Relaxed structures: P4/mmm CoPt(100) on Pm-3n V3Ge(110)

3 cells of CoPt(100) on 1 of V3Ge(110), with [011] along [001]; the film is strained by +4.1% and +2.2% in the plane and −3.4% along its normal. The learned potential PET-MAD placed the film on the substrate, for up to three pairs of terminations. DFT then relaxed up to 6 Å on each side of the interface, with the rest of the substrate held and the rest of the film rigid, and the same atoms of each slab alone.

The interface (15 Co, 8 Ge, 15 Pt and 24 V atoms), relaxed in r2SCAN+rVV10:
62
Lattice="4.7298 0 0 0 6.6889 0 0 0 38.4" pbc="T T F"
Ge 2.365 3.379 6.648
Ge 0.001 6.644 6.645
V 4.729 4.091 7.322
V 2.365 5.938 7.327
V 1.182 1.668 8.199
V 3.55 1.668 8.198
V 2.365 4.26 9.026
V 0.001 5.767 9.024
Ge 2.365 0.009 9.856
Ge 0 3.33 9.854
V 0.001 0.84 10.665
V 2.366 2.503 10.664
V 1.182 5.015 11.509
V 3.551 5.015 11.509
V 2.365 0.836 12.339
V 0 2.508 12.339
Ge 0 0 13.175
Ge 2.365 3.345 13.175
V 0.003 4.181 13.985
V 2.379 5.847 13.985
V 1.196 1.678 14.83
V 3.555 1.682 14.823
V 2.393 4.176 15.673
V 0.011 5.877 15.673
Ge 2.349 0.03 16.444
Ge 0.035 3.318 16.452
V 2.386 2.443 17.35
V 4.717 0.903 17.37
V 3.675 5.103 17.872
V 1.294 4.914 18.272
V 2.506 0.553 18.994
V 4.278 2.812 19.001
Pt 0.173 0.408 20.019
Pt 1.808 2.715 20.091
Pt 3.233 4.945 20.233
Co 0.992 5.002 21.547
Co 2.595 0.556 21.57
Co 4.211 2.766 21.573
Pt 0.267 0.597 22.773
Pt 1.861 2.815 22.793
Pt 3.435 5.055 22.846
Co 1.053 5.04 24.126
Co 2.622 0.568 24.162
Co 4.213 2.797 24.167
Pt 0.251 0.554 25.444
Pt 1.828 2.783 25.444
Pt 3.405 5.013 25.444
Co 2.616 0.554 26.734
Co 4.193 2.783 26.734
Co 1.04 5.013 26.734
Pt 0.251 0.554 28.024
Pt 1.828 2.783 28.024
Pt 3.405 5.013 28.024
Co 2.616 0.554 29.314
Co 4.193 2.783 29.314
Co 1.04 5.013 29.314
Pt 0.251 0.554 30.604
Pt 1.828 2.783 30.604
Pt 3.405 5.013 30.604
Co 2.616 0.554 31.893
Co 4.193 2.783 31.893
Co 1.04 5.013 31.893

The strained slab of P4/mmm CoPt(100) alone (15 Co and 15 Pt atoms), relaxed in r2SCAN+rVV10:
30
Lattice="4.7298 0 0 0 6.6889 0 0 0 25.6" pbc="T T F"
Pt 0.26 0.553 6.952
Pt 1.837 2.783 6.952
Pt 3.414 5.012 6.952
Co 2.625 0.553 8.23
Co 4.202 2.783 8.23
Co 1.049 5.012 8.23
Pt 0.261 0.554 9.544
Pt 1.837 2.784 9.544
Pt 3.414 5.013 9.544
Co 2.626 0.553 10.883
Co 4.202 2.783 10.883
Co 1.049 5.013 10.883
Pt 0.261 0.553 12.155
Pt 1.837 2.783 12.155
Pt 3.414 5.012 12.155
Co 2.626 0.553 13.445
Co 4.202 2.783 13.445
Co 1.049 5.012 13.445
Pt 0.261 0.553 14.735
Pt 1.837 2.783 14.735
Pt 3.414 5.012 14.735
Co 2.626 0.553 16.025
Co 4.202 2.783 16.025
Co 1.049 5.012 16.025
Pt 0.261 0.553 17.315
Pt 1.837 2.783 17.315
Pt 3.414 5.012 17.315
Co 2.626 0.553 18.605
Co 4.202 2.783 18.605
Co 1.049 5.012 18.605

The interface (15 Co, 8 Ge, 15 Pt and 24 V atoms), relaxed in r2SCAN+rVV10:
62
Lattice="4.7298 0 0 0 6.6889 0 0 0 38.4" pbc="T T F"
Ge 2.365 3.379 6.71
Ge 0.001 6.644 6.707
V 4.729 4.091 7.385
V 2.365 5.938 7.389
V 1.182 1.668 8.261
V 3.55 1.668 8.26
V 2.365 4.26 9.088
V 0.001 5.767 9.087
Ge 2.365 0.009 9.918
Ge 0 3.33 9.917
V 0.001 0.84 10.727
V 2.366 2.503 10.726
V 1.182 5.015 11.572
V 3.551 5.015 11.572
V 2.365 0.836 12.402
V 0 2.508 12.402
Ge 0 0 13.238
Ge 2.365 3.345 13.238
V 4.718 4.18 14.066
V 2.364 5.848 14.061
V 3.535 1.649 14.877
V 1.176 1.661 14.896
V 2.354 4.147 15.747
V 4.719 5.837 15.75
Ge 0.001 3.302 16.513
Ge 2.346 6.677 16.521
V 4.722 0.848 17.488
V 2.34 2.448 17.485
V 3.455 4.904 18.047
V 1.12 5.043 18.361
V 2.606 0.561 19.031
V 4.623 2.716 19.03
Co 2.325 3.261 19.922
Co 0.489 0.683 20.122
Co 3.932 5.359 20.253
Pt 1.614 5.393 21.244
Pt 3.007 1.115 21.386
Pt 0.065 3.191 21.408
Co 0.618 0.827 22.718
Co 2.319 3.179 22.759
Co 3.837 5.311 22.768
Pt 2.975 0.796 24.016
Pt 4.599 3.01 24.034
Pt 1.413 5.283 23.969
Co 0.638 0.817 25.344
Co 2.215 3.046 25.344
Co 3.791 5.276 25.344
Pt 3.003 0.817 26.634
Pt 4.58 3.046 26.634
Pt 1.426 5.276 26.634
Co 0.638 0.817 27.924
Co 2.215 3.046 27.924
Co 3.791 5.276 27.924
Pt 3.003 0.817 29.214
Pt 4.58 3.046 29.214
Pt 1.426 5.276 29.214
Co 0.638 0.817 30.504
Co 2.215 3.046 30.504
Co 3.791 5.276 30.504
Pt 3.003 0.817 31.794
Pt 4.58 3.046 31.794
Pt 1.426 5.276 31.794

The strained slab of P4/mmm CoPt(100) alone (15 Co and 15 Pt atoms), relaxed in r2SCAN+rVV10:
30
Lattice="4.7298 0 0 0 6.6889 0 0 0 25.6" pbc="T T F"
Co 0.631 0.783 7.211
Co 2.208 3.013 7.211
Co 3.784 5.242 7.211
Pt 2.997 0.782 8.128
Pt 4.573 3.012 8.128
Pt 1.42 5.242 8.128
Co 0.641 0.798 9.61
Co 2.217 3.027 9.61
Co 3.794 5.257 9.61
Pt 3.004 0.795 10.822
Pt 4.581 3.025 10.822
Pt 1.428 5.255 10.822
Co 0.642 0.8 12.155
Co 2.219 3.029 12.155
Co 3.795 5.259 12.155
Pt 3.007 0.8 13.445
Pt 4.583 3.029 13.445
Pt 1.43 5.259 13.445
Co 0.642 0.8 14.735
Co 2.219 3.029 14.735
Co 3.795 5.259 14.735
Pt 3.007 0.8 16.025
Pt 4.583 3.029 16.025
Pt 1.43 5.259 16.025
Co 0.642 0.8 17.315
Co 2.219 3.029 17.315
Co 3.795 5.259 17.315
Pt 3.007 0.8 18.605
Pt 4.583 3.029 18.605
Pt 1.43 5.259 18.605
